Relaxed surfaces of TiRu2Mn (Fm-3m)

Miller indices refer to the conventional cell with roughly a = 6.1 Å. A slab's termination, or an adsorbate's site, needn't be the most stable one. Unless it was free, the lattice is the bulk crystal's, which may come from another functional.

A (110) slab (10 Mn, 20 Ru and 10 Ti atoms), relaxed in r2SCAN:
40
Lattice="7.4106 0 0 -2.4956 7.0181 0 0 0 23.3009" pbc="T T F"
Mn 3.705 0 7.244
Mn -1.248 3.509 7.244
Ti 1.229 1.755 7.443
Ti 3.686 5.264 7.443
Ru 6.163 0.894 7.47
Ru 3.705 2.615 7.47
Ru 1.21 4.404 7.47
Ru -1.248 6.124 7.47
Mn 0 0 9.504
Ru 2.454 0.884 9.498
Ti 4.934 1.755 9.493
Ru 0.003 2.625 9.498
Mn 2.457 3.509 9.504
Ru 4.912 4.393 9.498
Ti -0.019 5.264 9.493
Ru 2.461 6.134 9.498
Mn 3.705 0 11.65
Ru 6.18 0.859 11.65
Ti 1.229 1.755 11.65
Ru 3.688 2.65 11.65
Mn -1.248 3.509 11.65
Ru 1.227 4.369 11.65
Ti 3.686 5.264 11.65
Ru -1.265 6.159 11.65
Mn 0 0 13.797
Ru 2.454 0.884 13.802
Ti 4.934 1.755 13.808
Ru 0.003 2.625 13.802
Mn 2.457 3.509 13.797
Ru 4.912 4.393 13.802
Ti -0.019 5.264 13.808
Ru 2.461 6.134 13.802
Ru 6.163 0.894 15.831
Ru 3.705 2.615 15.831
Ru 1.21 4.404 15.831
Ru -1.248 6.124 15.831
Ti 1.229 1.755 15.858
Ti 3.686 5.264 15.858
Mn 3.705 0 16.057
Mn -1.248 3.509 16.057

A (100) slab (8 Mn, 16 Ru and 8 Ti atoms), relaxed in r2SCAN with the first 16 atoms held:
32
Lattice="4.3005 0 0 0 8.568 0 0 0 25.3262" pbc="T T F"
Mn 0 0 10.385
Ti 2.15 2.142 10.385
Mn 0 4.284 10.385
Ti 2.15 6.426 10.385
Ru 2.15 0.003 11.906
Ru 0 2.155 11.899
Ru 2.15 4.287 11.906
Ru 0 6.439 11.899
Ti 0 0.016 13.42
Mn 2.15 2.158 13.42
Ti 0 4.301 13.42
Mn 2.15 6.443 13.42
Ru 2.15 0.03 14.934
Ru 0 2.162 14.941
Ru 2.15 4.314 14.934
Ru 0 6.446 14.941
Mn 2.15 2.126 7.295
Mn 2.15 6.41 7.295
Ti 0 4.265 7.472
Ti 0 8.549 7.472
Ru 0 2.126 8.79
Ru 2.15 4.275 8.78
Ru 0 6.41 8.79
Ru 2.15 8.559 8.78
Mn 0 0.026 16.474
Ti 2.15 2.168 16.507
Mn 0 4.31 16.474
Ti 2.15 6.452 16.507
Ru 2.15 0.03 17.774
Ru 0 2.169 17.762
Ru 2.15 4.314 17.774
Ru 0 6.453 17.762

A (111) slab (4 Mn, 8 Ru and 4 Ti atoms, net moment 0.5 μB), relaxed in r2SCAN with the first 6 atoms held:
16
Lattice="4.3005 0 0 -2.1502 3.7243 0 0 0 27.798" pbc="T T F"
Ru 0 0 11.708
Mn 2.15 1.241 12.587
Ru 0 2.483 13.466
Ti 0 0 14.332
Ru 2.15 1.241 15.199
Mn 0 2.483 16.078
Ti 2.15 1.241 7.567
Ru 0 2.483 8.345
Mn 0 0 9.003
Ru 2.15 1.241 9.962
Ti 0 2.483 10.859
Ru 0 0 16.947
Ti 2.15 1.241 17.808
Ru 0 2.483 18.748
Mn 0 0 19.561
Ru 2.15 1.241 20.199

A (331) slab (16 Mn, 32 Ru and 16 Ti atoms), relaxed in r2SCAN:
64
Lattice="4.3005 0 0 0 18.6849 0 0 0 25.8338" pbc="T T F"
Ti 0 1.886 7.598
Ru 2.15 0.437 7.855
Mn 0 17.612 7.927
Mn 2.15 8.275 8.048
Ru 0 9.793 8.006
Ru 0 6.855 8.524
Ru 2.15 16.188 8.526
Ti 2.15 5.383 8.766
Ti 0 14.73 8.816
Ru 0 3.935 9.162
Ru 2.15 13.308 9.214
Mn 2.15 2.497 9.346
Mn 0 11.823 9.406
Ru 2.15 10.384 9.668
Ru 0 1.003 9.785
Ti 2.15 18.184 10.123
Ti 0 8.824 10.154
Ru 2.15 7.336 10.52
Ru 0 16.714 10.493
Mn 2.15 15.235 10.846
Mn 0 5.896 10.86
Ru 2.15 4.433 11.153
Ru 0 13.785 11.197
Ti 0 2.947 11.533
Ti 2.15 12.283 11.529
Ru 2.15 1.503 11.854
Ru 0 10.853 11.864
Mn 0 -0.001 12.239
Mn 2.15 9.362 12.16
Ru 0 7.847 12.581
Ru 2.15 17.199 12.556
Ti 2.15 6.388 12.928
Ti 0 15.731 12.906
Ru 0 4.919 13.278
Ru 2.15 14.272 13.253
Mn 2.15 3.434 13.595
Mn 0 12.757 13.674
Ru 0 1.93 13.979
Ru 2.15 11.266 13.97
Ti 2.15 0.487 14.3
Ti 0 9.836 14.305
Ru 2.15 8.334 14.637
Ru 0 17.685 14.681
Mn 0 6.884 14.988
Mn 2.15 16.223 14.973
Ru 2.15 5.405 15.34
Ru 0 14.783 15.314
Ti 0 3.934 15.711
Ti 2.15 13.294 15.68
Ru 2.15 2.431 16.049
Ru 0 11.735 16.165
Mn 2.15 10.295 16.428
Mn 0 0.937 16.488
Ru 0 8.81 16.62
Ru 2.15 18.184 16.671
Ti 2.15 7.388 17.018
Ti 0 16.736 17.068
Ru 0 5.93 17.307
Ru 2.15 15.264 17.309
Ru 2.15 12.326 17.828
Mn 0 13.844 17.786
Mn 2.15 4.507 17.907
Ru 0 2.997 17.978
Ti 2.15 1.549 18.235

A (211) slab (18 Mn, 36 Ru and 18 Ti atoms), relaxed in r2SCAN:
72
Lattice="4.3005 0 0 0 20.9469 0 0 0 24.6315" pbc="T T F"
Mn 0 0.068 7.322
Mn 0 10.542 7.322
Ru 0 2.688 7.525
Ti 0 5.298 7.532
Ru 0 13.162 7.525
Ti 0 15.771 7.532
Ru 0 7.926 7.565
Ru 0 18.399 7.565
Mn 2.15 6.994 8.526
Mn 2.15 17.467 8.526
Ti 2.15 1.765 8.59
Ru 2.15 4.401 8.626
Ru 2.15 9.614 8.571
Ti 2.15 12.238 8.59
Ru 2.15 14.875 8.626
Ru 2.15 20.087 8.571
Ru 0 0.886 9.831
Ru 0 6.089 9.824
Ti 0 8.739 9.829
Ru 0 11.359 9.831
Ru 0 16.563 9.824
Ti 0 19.212 9.829
Mn 0 3.475 9.864
Mn 0 13.948 9.864
Mn 2.15 10.464 11.045
Mn 2.15 20.937 11.045
Ru 2.15 2.6 11.085
Ti 2.15 5.238 11.096
Ru 2.15 7.85 11.063
Ru 2.15 13.074 11.085
Ti 2.15 15.711 11.096
Ru 2.15 18.323 11.063
Ti 0 1.746 12.316
Ru 0 4.361 12.315
Mn 0 6.982 12.316
Ru 0 9.604 12.317
Ti 0 12.219 12.316
Ru 0 14.834 12.315
Mn 0 17.456 12.316
Ru 0 20.077 12.317
Ru 2.15 0.891 13.546
Ti 2.15 8.727 13.536
Ru 2.15 11.364 13.546
Ti 2.15 19.2 13.536
Mn 2.15 3.501 13.586
Ru 2.15 6.115 13.568
Mn 2.15 13.974 13.586
Ru 2.15 16.588 13.568
Mn 0 0.017 14.767
Ru 0 2.605 14.801
Ti 0 5.226 14.802
Ru 0 7.875 14.807
Mn 0 10.49 14.767
Ru 0 13.079 14.801
Ti 0 15.699 14.802
Ru 0 18.349 14.807
Ti 2.15 1.727 16.042
Ru 2.15 9.563 16.005
Ti 2.15 12.2 16.042
Ru 2.15 20.037 16.005
Ru 2.15 4.351 16.06
Mn 2.15 6.971 16.106
Ru 2.15 14.824 16.06
Mn 2.15 17.444 16.106
Ru 0 0.803 17.107
Ru 0 6.039 17.066
Ti 0 8.667 17.1
Ru 0 11.276 17.107
Ru 0 16.512 17.066
Ti 0 19.14 17.1
Mn 0 3.423 17.31
Mn 0 13.896 17.31

A (221) slab (22 Mn, 44 Ru and 22 Ti atoms), relaxed in r2SCAN:
88
Lattice="8.568 0 0 0.066 12.8793 0 0 0 25.8451" pbc="T T F"
Ru 2.133 0.147 7.626
Ru 6.417 0.147 7.626
Mn 4.289 1.543 7.88
Mn 8.573 1.543 7.88
Ti 2.186 7.92 8.097
Ti 6.47 7.92 8.097
Ru 2.147 2.871 8.513
Ru 6.431 2.871 8.513
Ru 4.331 9.348 8.524
Ru 8.615 9.348 8.524
Mn 2.202 10.773 8.805
Mn 6.486 10.773 8.805
Ti 4.303 4.321 8.903
Ti 8.587 4.321 8.903
Ru 0.062 12.187 9.311
Ru 4.346 12.187 9.311
Ru 2.161 5.722 9.443
Ru 6.445 5.722 9.443
Mn 0.038 7.111 9.781
Mn 4.322 7.111 9.781
Ti 2.14 0.722 9.898
Ti 6.424 0.722 9.898
Ru 4.278 2.203 10.434
Ru 8.562 2.203 10.434
Ru 2.186 8.568 10.376
Ru 6.47 8.568 10.376
Mn 2.154 3.576 10.928
Mn 6.438 3.576 10.928
Ti 0.053 10.036 10.891
Ti 4.337 10.036 10.891
Ru 0.025 5.006 11.395
Ru 4.309 5.006 11.395
Ru 2.201 11.437 11.395
Ru 6.485 11.437 11.395
Ti 2.174 6.445 11.918
Ti 6.458 6.445 11.918
Mn 0.071 12.856 11.88
Mn 4.355 12.856 11.88
Ru 2.165 1.425 12.43
Ru 6.449 1.425 12.43
Ru 4.314 7.863 12.386
Ru 8.598 7.863 12.386
Ti 0.016 2.861 12.923
Ti 4.301 2.861 12.923
Mn 2.191 9.301 12.923
Mn 6.475 9.301 12.923
Ru 2.152 4.296 13.416
Ru 6.436 4.296 13.416
Ru 0.069 10.738 13.459
Ru 4.353 10.738 13.459
Ti 2.209 12.156 13.927
Ti 6.493 12.156 13.927
Mn 4.312 5.745 13.965
Mn 8.596 5.745 13.965
Ru 0.008 0.716 14.45
Ru 4.292 0.716 14.45
Ru 2.182 7.164 14.45
Ru 6.466 7.164 14.45
Mn 2.163 2.146 14.917
Mn 6.447 2.146 14.917
Ti 0.046 8.565 14.954
Ti 4.33 8.565 14.954
Ru 0.039 3.518 15.411
Ru 4.323 3.518 15.411
Ru 2.197 10.033 15.469
Ru 6.481 10.033 15.469
Ti 2.177 4.999 15.948
Ti 6.461 4.999 15.948
Mn 0.061 11.49 16.064
Mn 4.345 11.49 16.064
Ru 2.156 -0.001 16.402
Ru 6.44 -0.001 16.402
Ru 0.037 6.414 16.535
Ru 4.321 6.414 16.535
Ti 0.014 1.4 16.943
Ti 4.298 1.4 16.943
Mn 2.181 7.828 17.04
Mn 6.465 7.828 17.04
Ru 2.17 2.85 17.332
Ru 6.454 2.85 17.332
Ru 0.052 9.253 17.322
Ru 4.336 9.253 17.322
Ti 2.197 10.681 17.748
Ti 6.481 10.681 17.748
Mn 0.028 4.179 17.965
Mn 4.312 4.179 17.965
Ru 2.184 5.574 18.219
Ru 6.468 5.574 18.219
